Relaxed structures: Fm-3m GdSb(100) on P63/mmc Ta3AlC2(0001)

5 cells of GdSb(100) on 12 of Ta3AlC2(0001), with [001] along [11-20]; the film is strained by +2.8% and −1.1% in the plane and +0.0% along its normal. The learned potential PET-MAD placed the film on the substrate, for up to three pairs of terminations. DFT then relaxed up to 6 Å on each side of the interface, with the rest of the substrate held and the rest of the film rigid, and the same atoms of each slab alone.

The interface (24 Al, 48 C, 20 Gd, 20 Sb and 72 Ta atoms), relaxed in r2SCAN+rVV10:
184
Lattice="6.1626 0 0 -3.0813 16.0109 0 0 0 43.2" pbc="T T F"
Al 1.541 2.662 7.206
Al 4.622 2.662 7.206
Al 0 5.331 7.206
Al 3.081 5.331 7.206
Al 1.541 7.999 7.206
Al 4.622 7.999 7.206
Al 0 10.668 7.206
Al 3.082 10.668 7.206
Al -1.54 13.336 7.206
Al 1.541 13.336 7.206
Al 0 16.005 7.206
Al 3.082 16.005 7.206
Ta -0.003 1.78 9.401
Ta 3.078 1.78 9.401
Ta 1.537 4.449 9.401
Ta 4.619 4.449 9.401
Ta -0.003 7.117 9.401
Ta 3.078 7.117 9.401
Ta -1.544 9.786 9.401
Ta 1.537 9.786 9.401
Ta -0.003 12.454 9.401
Ta 3.078 12.454 9.401
Ta -1.544 15.122 9.401
Ta 1.537 15.122 9.401
C 1.539 0.889 10.646
C 4.62 0.889 10.646
C -0.002 3.558 10.646
C 3.08 3.558 10.646
C 1.539 6.226 10.646
C 4.62 6.226 10.646
C -0.002 8.895 10.646
C 3.08 8.895 10.646
C -1.542 11.563 10.646
C 1.539 11.563 10.646
C -0.002 14.232 10.646
C 3.08 14.232 10.646
Ta 0 0 11.957
Ta 3.081 0 11.957
Ta 1.541 2.668 11.957
Ta 4.622 2.668 11.957
Ta 0 5.337 11.957
Ta 3.081 5.337 11.957
Ta -1.541 8.005 11.957
Ta 1.541 8.005 11.957
Ta 0 10.674 11.957
Ta 3.081 10.674 11.957
Ta -1.541 13.342 11.957
Ta 1.541 13.342 11.957
C 0 1.779 13.264
C 3.081 1.779 13.264
C 1.541 4.447 13.264
C 4.622 4.447 13.264
C 0 7.116 13.264
C 3.081 7.116 13.264
C -1.541 9.784 13.264
C 1.541 9.784 13.264
C 0 12.453 13.264
C 3.081 12.453 13.264
C -1.541 15.121 13.264
C 1.541 15.121 13.264
Ta 1.541 0.889 14.532
Ta 4.622 0.889 14.532
Ta 0 3.558 14.532
Ta 3.081 3.558 14.532
Ta 1.541 6.226 14.532
Ta 4.622 6.226 14.532
Ta 0 8.895 14.532
Ta 3.081 8.895 14.532
Ta -1.541 11.563 14.532
Ta 1.541 11.563 14.532
Ta 0 14.232 14.532
Ta 3.081 14.232 14.532
Al 0 0 16.745
Al 3.081 0 16.745
Al 1.541 2.668 16.745
Al 4.622 2.668 16.745
Al 0 5.337 16.745
Al 3.081 5.337 16.745
Al -1.541 8.005 16.745
Al 1.541 8.005 16.745
Al 0 10.674 16.745
Al 3.081 10.674 16.745
Al -1.541 13.342 16.745
Al 1.541 13.342 16.745
Ta 1.541 0.889 18.958
Ta 4.622 0.889 18.958
Ta 0 3.558 18.958
Ta 3.081 3.558 18.958
Ta 1.541 6.226 18.958
Ta 4.622 6.226 18.958
Ta 0 8.895 18.958
Ta 3.081 8.895 18.958
Ta -1.541 11.563 18.958
Ta 1.541 11.563 18.958
Ta 0 14.232 18.958
Ta 3.081 14.232 18.958
C -0.002 1.777 20.23
C 3.081 1.779 20.228
C 1.536 4.442 20.221
C 4.62 4.442 20.218
C -0.004 7.109 20.21
C 3.08 7.113 20.209
C -1.543 9.788 20.213
C 1.538 9.791 20.211
C 0 12.459 20.225
C 3.077 12.464 20.224
C -1.543 15.124 20.23
C 1.539 15.123 20.231
Ta 3.077 0.005 21.548
Ta 1.541 2.67 21.545
Ta -0.005 5.33 21.533
Ta 3.081 5.337 21.53
Ta 1.532 8.01 21.517
Ta 4.619 8.004 21.514
Ta 0.003 10.675 21.527
Ta 3.077 10.679 21.535
Ta -1.545 13.345 21.547
Ta 6.158 0 21.565
Ta 4.62 2.667 21.554
Ta 1.539 13.344 21.565
C 1.525 6.233 22.817
C 4.602 6.231 22.827
C 0.008 8.889 22.819
C 3.091 8.895 22.797
C -1.547 11.557 22.841
C 1.519 11.556 22.85
C 1.529 0.891 22.873
C 4.612 0.9 22.882
C 0.011 3.574 22.861
C 3.091 3.57 22.857
C 0.002 14.221 22.875
C 3.094 14.23 22.884
Ta -0.035 7.111 24.038
Ta -1.519 9.774 24.03
Ta 0.001 1.818 24.112
Ta 3.062 1.784 24.097
Ta 1.559 4.483 24.078
Ta 4.623 4.48 24.126
Ta 3.049 7.157 24.052
Ta 1.563 9.758 24.057
Ta -0.042 12.418 24.122
Ta 3.065 12.422 24.078
Ta -1.515 15.099 24.134
Ta 1.539 15.125 24.099
Sb 3.704 0.358 26.541
Sb 0.492 3.489 26.53
Sb 4.358 6.574 26.461
Sb 0.236 10.122 26.483
Sb -1.95 13.29 26.513
Gd 1.26 6.71 26.847
Gd 3.343 10.087 26.817
Gd 1.116 13.317 26.91
Gd 0.63 0.383 26.964
Gd 3.604 3.427 26.958
Gd 0.695 3.563 29.837
Gd 3.891 6.758 29.82
Gd 0.684 9.986 29.794
Gd -2.297 13.182 29.836
Sb 0.719 0.361 29.942
Gd 3.794 0.36 29.853
Sb 3.786 3.563 29.936
Sb 0.801 6.763 29.869
Sb 3.769 9.97 29.854
Sb 0.773 13.18 29.914
Sb 3.815 0.364 32.911
Sb 0.734 3.566 32.911
Sb 3.815 6.769 32.911
Sb 0.734 9.971 32.911
Sb -2.347 13.173 32.911
Gd 0.734 0.362 32.989
Gd 3.815 3.564 32.989
Gd 0.734 6.766 32.989
Gd 3.815 9.968 32.989
Gd 0.734 13.171 32.989
Gd 3.812 0.361 35.891
Gd 0.731 3.563 35.891
Gd 3.812 6.765 35.891
Gd 0.731 9.967 35.891
Gd -2.351 13.169 35.891
Sb 0.732 0.363 36.129
Sb 3.813 3.565 36.129
Sb 0.732 6.768 36.129
Sb 3.814 9.97 36.129
Sb 0.732 13.172 36.129

The strained slab of Fm-3m GdSb(100) alone (20 Gd and 20 Sb atoms), relaxed in r2SCAN+rVV10:
40
Lattice="6.1626 0 0 -3.0813 16.0109 0 0 0 23.04" pbc="T T F"
Sb 3.731 0.353 6.766
Sb 0.649 3.555 6.766
Sb 3.731 6.757 6.766
Sb 0.649 9.959 6.766
Sb -2.432 13.162 6.766
Gd 0.649 0.353 6.983
Gd 3.731 3.555 6.983
Gd 0.65 6.757 6.982
Gd 3.731 9.959 6.982
Gd 0.649 13.161 6.983
Gd 3.731 0.351 9.922
Gd 0.649 3.553 9.921
Gd 3.731 6.755 9.921
Gd 0.649 9.958 9.922
Gd -2.432 13.16 9.922
Sb 0.649 0.351 9.998
Sb 3.731 3.554 9.998
Sb 0.65 6.756 9.998
Sb 3.731 9.958 9.998
Sb 0.65 13.16 9.998
Sb 3.731 0.351 13.021
Sb 0.649 3.554 13.021
Sb 3.731 6.756 13.021
Sb 0.649 9.958 13.021
Sb -2.432 13.16 13.021
Gd 0.649 0.349 13.1
Gd 3.731 3.551 13.1
Gd 0.649 6.753 13.1
Gd 3.731 9.956 13.1
Gd 0.649 13.158 13.1
Gd 3.727 0.348 16.001
Gd 0.646 3.55 16.001
Gd 3.727 6.752 16.001
Gd 0.646 9.954 16.001
Gd -2.436 13.156 16.001
Sb 0.647 0.35 16.24
Sb 3.729 3.553 16.24
Sb 0.647 6.755 16.24
Sb 3.729 9.957 16.24
Sb 0.647 13.159 16.24

The interface (24 Al, 48 C, 20 Gd, 20 Sb and 72 Ta atoms), relaxed in r2SCAN+rVV10:
184
Lattice="6.1626 0 0 -3.0813 16.0109 0 0 0 43.2" pbc="T T F"
Ta 1.545 0.895 7.179
Ta 4.626 0.895 7.179
Ta 0.004 3.563 7.179
Ta 3.085 3.563 7.179
Ta 1.545 6.232 7.179
Ta 4.626 6.232 7.179
Ta 0.004 8.9 7.179
Ta 3.085 8.9 7.179
Ta -1.537 11.569 7.179
Ta 1.545 11.569 7.179
Ta 0.004 14.237 7.179
Ta 3.085 14.237 7.179
C 0.005 1.783 8.419
C 3.086 1.783 8.419
C 1.545 4.451 8.419
C 4.627 4.451 8.419
C 0.005 7.12 8.419
C 3.086 7.12 8.419
C -1.536 9.788 8.419
C 1.545 9.788 8.419
C 0.005 12.456 8.419
C 3.086 12.456 8.419
C -1.536 15.125 8.419
C 1.545 15.125 8.419
Ta 0.006 0.003 9.724
Ta 3.087 0.003 9.724
Ta 1.546 2.672 9.724
Ta 4.628 2.672 9.724
Ta 0.006 5.34 9.724
Ta 3.087 5.34 9.724
Ta -1.535 8.009 9.724
Ta 1.547 8.009 9.724
Ta 0.006 10.677 9.724
Ta 3.087 10.677 9.724
Ta -1.535 13.346 9.724
Ta 1.547 13.346 9.724
C 1.544 0.889 11.047
C 4.625 0.889 11.047
C 0.003 3.558 11.047
C 3.084 3.558 11.047
C 1.544 6.226 11.047
C 4.625 6.226 11.047
C 0.003 8.895 11.047
C 3.084 8.895 11.047
C -1.538 11.563 11.047
C 1.544 11.563 11.047
C 0.003 14.232 11.047
C 3.084 14.232 11.047
Ta 0 1.779 12.307
Ta 3.081 1.779 12.307
Ta 1.541 4.447 12.307
Ta 4.622 4.447 12.307
Ta 0 7.116 12.307
Ta 3.081 7.116 12.307
Ta -1.541 9.784 12.307
Ta 1.541 9.784 12.307
Ta 0 12.453 12.307
Ta 3.081 12.453 12.307
Ta -1.541 15.121 12.307
Ta 1.541 15.121 12.307
Al 0 0 14.52
Al 3.081 0 14.52
Al 1.541 2.668 14.52
Al 4.622 2.668 14.52
Al 0 5.337 14.52
Al 3.081 5.337 14.52
Al -1.541 8.005 14.52
Al 1.541 8.005 14.52
Al 0 10.674 14.52
Al 3.081 10.674 14.52
Al -1.541 13.342 14.52
Al 1.541 13.342 14.52
Ta 0 1.779 16.733
Ta 3.081 1.779 16.733
Ta 1.541 4.447 16.733
Ta 4.622 4.447 16.733
Ta 0 7.116 16.733
Ta 3.081 7.116 16.733
Ta -1.541 9.784 16.733
Ta 1.541 9.784 16.733
Ta 0 12.453 16.733
Ta 3.081 12.453 16.733
Ta -1.541 15.121 16.733
Ta 1.541 15.121 16.733
C 1.541 0.889 18.001
C 4.622 0.889 18.001
C 0 3.558 18.001
C 3.081 3.558 18.001
C 1.541 6.226 18.001
C 4.622 6.226 18.001
C 0 8.895 18.001
C 3.081 8.895 18.001
C -1.541 11.563 18.001
C 1.541 11.563 18.001
C 0 14.232 18.001
C 3.081 14.232 18.001
Ta 0 -0.001 19.311
Ta 1.541 2.668 19.308
Ta 4.621 2.668 19.308
Ta 0 5.335 19.3
Ta 3.082 5.335 19.298
Ta -1.54 8.007 19.313
Ta 1.54 8.008 19.312
Ta 0 10.672 19.321
Ta 3.081 10.674 19.305
Ta -1.541 13.343 19.307
Ta 1.541 13.344 19.306
Ta 0 16.006 19.306
C 0 1.786 20.612
C 3.081 1.775 20.612
C 1.536 4.446 20.611
C 4.627 4.446 20.612
C 0 7.137 20.612
C 3.082 7.114 20.613
C -1.533 9.776 20.63
C 1.532 9.776 20.629
C -0.001 12.457 20.611
C 3.081 12.455 20.611
C -1.532 15.117 20.622
C 1.531 15.117 20.622
Ta 1.544 0.893 21.874
Ta 4.618 0.893 21.875
Ta 0.001 3.562 21.89
Ta 3.082 3.562 21.88
Ta 1.529 6.229 21.851
Ta 4.636 6.228 21.852
Ta 0 8.892 21.941
Ta 3.081 8.891 21.889
Ta -1.536 11.563 21.875
Ta 1.534 11.563 21.873
Ta 0 14.21 21.891
Ta 3.081 14.243 21.887
Al 3.086 5.377 24.009
Al 3.077 10.763 24.035
Al -0.001 15.992 24.024
Al 0.004 0.106 24.068
Al 1.603 2.632 24.06
Al 4.555 2.63 24.062
Al 0.007 5.394 24.058
Al 1.686 7.9 24.108
Al 4.475 7.892 24.109
Al -0.002 10.808 24.062
Al -1.686 13.286 24.121
Al 1.68 13.288 24.12
Sb 3.059 2.586 26.535
Sb 3.057 9.232 26.568
Sb -0.026 12.146 26.623
Sb -0.038 5.891 26.721
Sb 3.048 15.567 26.727
Gd -0.023 9.037 26.831
Gd -0.019 2.749 26.893
Gd 3.04 6.094 26.91
Gd 3.055 12.343 26.914
Gd -0.035 15.246 26.934
Gd 3.052 2.691 29.833
Gd -0.031 5.915 29.847
Gd 3.05 9.103 29.837
Gd -0.03 12.253 29.832
Sb -0.03 2.698 29.89
Sb 3.052 5.887 29.92
Sb -0.031 9.082 29.878
Sb 3.051 12.307 29.92
Sb -0.029 15.488 29.923
Gd 3.05 15.492 29.859
Sb 3.051 2.69 32.922
Sb -0.03 5.892 32.922
Sb 3.051 9.094 32.922
Sb -0.03 12.297 32.922
Sb 3.051 15.499 32.922
Gd -0.03 2.688 33
Gd 3.051 5.89 33
Gd -0.03 9.092 33
Gd 3.051 12.294 33
Gd -0.03 15.496 33
Gd 3.047 2.687 35.902
Gd -0.034 5.889 35.902
Gd 3.047 9.091 35.902
Gd -0.034 12.293 35.902
Gd 3.047 15.495 35.902
Sb -0.032 2.689 36.141
Sb 3.049 5.891 36.141
Sb -0.032 9.093 36.141
Sb 3.049 12.296 36.141
Sb -0.032 15.498 36.141
